Relaxed surfaces of La2Mo3O12 (C2/c)

Miller indices refer to the conventional cell with roughly a = 7.6 Å, b = 11.8 Å, c = 12.0 Å, beta = 108.3°. A slab's termination, or an adsorbate's site, needn't be the most stable one. Unless it was free, the lattice is the bulk crystal's, which may come from another functional.

A (010) slab (8 La, 12 Mo and 48 O atoms), relaxed in r2SCAN:
68
Lattice="7.5938 0 0 -3.7706 11.4288 0 0 0 26.958" pbc="T T F"
O -1.054 5.736 7.508
O 2.992 11.407 7.508
O -0.546 8.402 8.112
O 2.484 8.741 8.112
O 2.666 1.378 8.198
O 3.042 4.336 8.198
Mo -0.841 6.791 8.813
Mo 2.779 10.352 8.813
La 2.937 6.61 9.091
La -0.999 10.533 9.091
Mo 2.854 2.857 9.155
O 5.18 6.908 9.655
O -3.242 10.235 9.655
O 0.622 6.212 9.777
O 1.316 10.932 9.777
O 4.272 2.618 10.188
O 1.437 3.096 10.188
O 2.318 8.188 10.944
O -0.381 8.956 10.944
O 2.454 0.481 11.083
O 3.255 5.233 11.083
O 7.109 1.037 11.175
O -1.4 4.677 11.175
La 4.786 1.04 11.949
La 0.922 4.675 11.949
Mo 0.969 8.572 11.98
Mo 0.986 0.855 12.109
Mo 4.722 4.859 12.109
O 1.173 2.397 12.94
O 4.536 3.318 12.94
O 0.537 7.068 12.89
O 1.401 10.075 12.89
O 5.069 6.178 13.224
O -3.131 10.965 13.224
O 3.157 0.464 13.734
O 2.551 5.251 13.734
O 3.084 8.111 14.018
O -1.146 9.032 14.018
O 6.219 1.353 14.068
O -0.51 4.361 14.068
Mo 2.898 6.57 14.849
Mo -0.96 10.573 14.849
Mo -0.943 2.857 14.978
La -0.896 6.754 15.009
La 2.834 10.389 15.009
O 1.426 6.752 15.783
O 0.511 10.391 15.783
O 4.365 6.195 15.875
O -2.427 10.948 15.875
O 0.407 2.473 16.014
O 5.302 3.241 16.014
O -1.41 8.332 16.77
O 3.348 8.811 16.77
O 6.304 0.497 17.181
O -0.595 5.217 17.181
O 3.268 1.194 17.303
O 2.44 4.52 17.303
Mo -2.828 8.572 17.803
La 1.025 0.896 17.867
La 4.684 4.818 17.867
Mo 4.841 1.077 18.145
Mo 0.868 4.638 18.145
O 5.136 2.688 18.846
O 0.572 3.027 18.846
O 4.578 7.092 18.76
O -2.64 10.051 18.76
O 4.628 0.022 19.45
O 1.08 5.693 19.45

A (010) slab (8 La, 12 Mo and 48 O atoms), relaxed in r2SCAN:
68
Lattice="7.5938 0 0 -3.7706 11.4288 0 0 0 26.6314" pbc="T T F"
O 3.158 0.746 7.908
O 2.55 4.968 7.908
O -1.729 7.74 7.918
O 3.666 9.403 7.918
O 6.144 0.704 7.961
O -0.435 5.01 7.961
La 0.869 0.738 8.884
Mo 4.642 0.921 8.866
Mo 1.066 4.793 8.866
La 4.84 4.977 8.884
Mo -2.828 8.572 8.933
O 4.728 2.622 9.404
O 0.981 3.093 9.404
O 4.056 7.104 9.814
O -2.118 10.039 9.814
O 1.136 5.985 10.169
O 0.802 11.158 10.169
O 7.135 0.488 10.803
O 2.452 1.317 10.821
O 3.257 4.397 10.821
O -1.426 5.226 10.803
O -0.701 8.007 11.053
O 2.639 9.136 11.053
Mo 2.854 2.857 11.693
Mo -0.968 6.509 11.929
La 2.776 6.768 11.864
La -0.838 10.375 11.864
Mo 2.905 10.634 11.929
O 4.199 2.484 12.741
O 1.51 3.23 12.741
O 5.159 6.867 12.835
O -3.221 10.276 12.835
O 0.557 6.213 12.882
O 1.381 10.93 12.882
O 2.442 0.499 13.75
O 3.266 5.215 13.75
O 7.044 1.153 13.797
O -1.336 4.562 13.797
O 2.313 8.199 13.89
O -0.375 8.944 13.89
Mo 0.918 0.794 14.702
Mo 4.791 4.92 14.702
La 4.661 1.054 14.768
La 1.047 4.66 14.768
Mo 0.969 8.572 14.939
O 1.184 2.293 15.578
O 4.525 3.422 15.578
O 5.25 6.202 15.829
O 0.566 7.032 15.81
O 1.371 10.111 15.81
O -3.312 10.941 15.829
O 3.021 0.271 16.463
O 2.687 5.444 16.463
O 5.942 1.389 16.817
O -0.233 4.325 16.817
O 2.842 8.336 17.228
O -0.904 8.807 17.228
Mo -0.943 2.857 17.699
La -1.017 6.452 17.747
La 2.955 10.691 17.747
Mo 2.757 6.636 17.765
Mo -0.819 10.507 17.765
O 0.157 2.026 18.714
O 5.552 3.689 18.714
O 4.258 6.419 18.67
O 1.273 6.461 18.723
O -2.321 10.724 18.67
O 0.665 10.683 18.723

A (110) slab (8 La, 12 Mo and 48 O atoms), relaxed in r2SCAN with the first 34 atoms held:
68
Lattice="7.0619 0 0 -2.0273 11.8627 0 0 0 29.9893" pbc="T T F"
O 4.309 11.041 12.121
La 3.719 8.644 12.2
O -0.815 8.932 12.424
O 4.15 1.02 12.606
O 3.588 4.076 12.673
Mo 0.205 10.399 12.681
O 1.801 9.875 13.148
Mo 5.793 0.479 13.176
O -0.112 1.806 13.222
O 2.248 6.799 13.151
La 2.25 2.288 13.725
O -0.358 11.595 13.909
O -0.463 6.614 13.989
O 1.35 4.431 14.562
O 4.269 8.087 14.564
Mo 2.185 5.967 14.77
O 3.795 11.604 14.772
O 4.218 1.974 15.217
Mo -1.233 7.612 15.219
O 3.745 5.491 15.426
O -0.398 9.148 15.427
O 1.414 6.965 16.001
O 1.31 1.983 16.081
La -1.298 11.29 16.264
Mo 4.248 1.237 16.813
O 6.212 3.704 16.841
O 5.766 6.78 16.838
O 1.063 11.773 16.767
Mo 0.747 3.18 17.309
O 4.425 9.503 17.316
O 5.891 0.696 17.384
O 1.766 4.647 17.565
La 4.295 4.935 17.789
O 3.705 2.538 17.868
O 2.159 8.439 7.767
O 0.577 3.174 8.911
O 2.033 11.052 9.009
Mo 2.387 9.294 9.21
O 4.033 9.108 9.834
O 4.209 3.721 9.947
La 3.759 1.198 10.169
O 6.035 1.554 10.535
Mo 0.228 2.836 10.532
O 1.515 8.511 10.63
O 2.168 5.517 10.658
Mo 3.746 4.926 11.14
O 1.816 2.249 11.233
O 0.319 11.279 11.188
O 4.8 6.416 11.325
O -0.312 4.321 11.355
La 0.213 6.652 11.651
La 0.739 6.926 18.338
O 1.264 9.258 18.634
O 3.214 7.163 18.665
O 0.633 2.3 18.801
Mo 4.267 8.653 18.849
O -0.864 11.33 18.756
O -1.216 8.062 19.331
O -0.563 5.067 19.359
O 4.006 0.162 19.455
Mo 0.724 10.743 19.457
La 6.282 0.518 19.82
O 3.804 9.858 20.042
O 3.981 4.471 20.156
Mo 5.627 4.284 20.779
O 5.98 2.527 20.98
O 0.375 10.404 21.078
O 5.854 5.14 22.222

A (11-2) slab (12 La, 18 Mo and 72 O atoms), relaxed in r2SCAN:
102
Lattice="7.0619 0 0 -0.9235 14.9426 0 0 0 32.4273" pbc="T T F"
O 6.691 4.546 7.821
O 0.684 8.806 7.816
O 3.756 13.842 7.981
Mo 1.13 9.407 9.327
O 0.843 11.15 9.34
Mo 6.417 5.051 9.403
O 5.145 6.328 9.424
Mo 3.969 13.582 9.634
O 2.821 8.937 9.737
O 4.941 12.108 9.871
O 0.871 5.759 10.069
O 5.228 14.766 10.286
O 6.012 3.602 10.421
O 2.351 13.591 10.426
O 0.08 8.597 10.598
La 4.786 8.228 10.719
La 0.047 12.963 10.725
La 6.344 1.745 11.758
O 4.02 1.141 11.891
O 1.285 0.193 12.134
O 5.809 6.285 12.135
La 1.215 6.73 12.13
O 0.705 11.193 12.224
O 3.184 5.221 12.417
O 5.266 9.954 12.516
O 3.329 8.013 12.725
O 5.611 13 12.8
O 1.227 2.877 12.901
Mo 2.879 0.357 12.97
Mo 4.764 5.252 13.169
Mo -0.239 10.188 13.305
O 5.32 3.559 13.397
O 2.469 13.68 13.444
O 0.522 8.61 13.465
O 5.767 0.522 14.039
O 0.68 5.344 14.034
O 2.576 10.44 14.229
Mo 3.35 8.873 14.342
Mo 5.424 13.781 14.344
Mo 1.271 3.733 14.436
O 2.874 1.272 14.48
O 4.646 6.05 14.719
O -0.229 11.078 14.891
O -0.041 13.909 15.039
O 4.911 9.123 15.119
O 2.901 3.939 15.224
O 4.388 12.749 15.406
O 0.122 2.943 15.504
O 2.483 7.845 15.472
La 1.855 12.408 15.498
La 4.816 2.306 15.618
La 3.349 5.944 16.81
O 0.982 5.307 16.923
La 5.387 10.784 16.929
O 5.683 0.405 16.956
O 2.854 10.444 17.021
O 5.265 4.311 17.204
O 2.331 14.069 17.308
O 0.221 9.283 17.388
O 0.409 12.114 17.536
O 3.52 2.2 17.709
O 5.292 6.977 17.947
Mo -0.167 4.516 17.991
Mo 1.818 9.411 18.084
Mo 3.893 14.319 18.085
O 4.666 12.752 18.198
O 0.424 2.905 18.393
O 2.399 7.728 18.388
O 2.846 4.691 19.03
O 4.774 9.512 18.984
O -0.342 14.582 18.962
Mo 0.419 13.004 19.123
Mo 3.402 2.998 19.258
O -0.123 5.373 19.526
Mo 5.287 7.892 19.457
O 1.631 10.192 19.628
O 4.836 0.237 19.702
O 1.976 13.238 19.911
O 4.981 3.029 20.011
O -0.525 11.999 20.203
La 6.951 1.52 20.297
O 2.357 1.964 20.292
O -0.181 8.057 20.293
O 4.146 7.109 20.536
La 1.822 6.504 20.669
La 3.38 0.022 21.708
La 0.134 10.229 21.703
O 0.101 14.595 21.83
O 2.154 4.647 22.006
O 4.891 9.601 22.001
O 2.014 8.426 22.141
O 0.233 2.491 22.358
O 2.301 11.084 22.557
O 4.421 14.255 22.691
Mo 3.273 9.611 22.793
O 3.02 1.922 23.003
Mo 1.748 3.198 23.024
O -0.663 12.042 23.087
Mo 6.112 13.786 23.1
O 3.487 9.35 24.447
O 1.475 3.703 24.606
O -0.504 14.387 24.611

A (021) slab (8 La, 12 Mo and 48 O atoms), relaxed in r2SCAN:
68
Lattice="7.5938 0 0 0.0263 12.8868 0 0 0 29.2319" pbc="T T F"
O 2.203 5.748 7.791
Mo 2.573 6.209 9.371
O 2.838 7.989 9.445
O 6.216 8.965 9.635
O 2.155 2.964 10.022
O 4.033 5.3 9.966
O 6.781 3.066 10.168
O 1.21 5.813 10.459
Mo 0.723 2.74 11.008
La 4.523 3.328 10.954
Mo 6.611 9.399 11.222
O 6.921 11.154 11.198
La 2.899 9.372 11.282
O 2.539 11.773 11.261
O 0.655 1.038 11.541
O 0.593 8.595 11.751
O 6.13 6.704 12.027
O 3.336 1.556 12.079
O 5.102 9.255 12.175
O 3.199 7.158 12.288
O 0.876 3.788 12.434
Mo 2.822 12.855 12.621
La 0.88 6.247 12.757
O 6.08 2.335 12.942
O 4.498 4.663 12.939
Mo 4.695 6.426 12.999
La 6.698 12.698 12.958
O 4.298 12.215 13.314
O 2.354 9.813 13.672
O 1.469 12.782 13.845
O 7.314 10.568 14.107
Mo 6.58 3.238 14.434
O 7.025 4.997 14.428
O 2.559 5.864 14.622
O 5.061 7.022 14.61
O 0.595 7.89 14.804
Mo 1.04 9.649 14.798
O 0.306 2.319 15.125
O 6.151 0.105 15.387
O 5.266 3.073 15.56
O 3.322 0.672 15.918
Mo 2.925 6.461 16.233
La 0.922 0.189 16.273
O 3.122 8.224 16.293
O 1.54 10.552 16.29
La 6.74 6.64 16.475
Mo 4.798 0.032 16.61
O 6.744 9.099 16.798
O 4.421 5.729 16.944
O 2.518 3.632 17.057
O 1.49 6.182 17.205
O 4.284 11.33 17.153
O 7.027 4.292 17.481
O 6.965 11.849 17.691
La 4.721 3.515 17.949
O 5.081 1.114 17.97
O 0.699 1.732 18.034
Mo 1.009 3.488 18.01
Mo 6.897 10.147 18.224
La 3.097 9.559 18.278
O 6.41 7.074 18.773
O 0.839 9.82 19.064
O 5.465 9.923 19.21
O 3.588 7.587 19.266
O 1.404 3.921 19.597
O 4.782 4.898 19.787
Mo 5.047 6.678 19.861
O 5.417 7.139 21.441
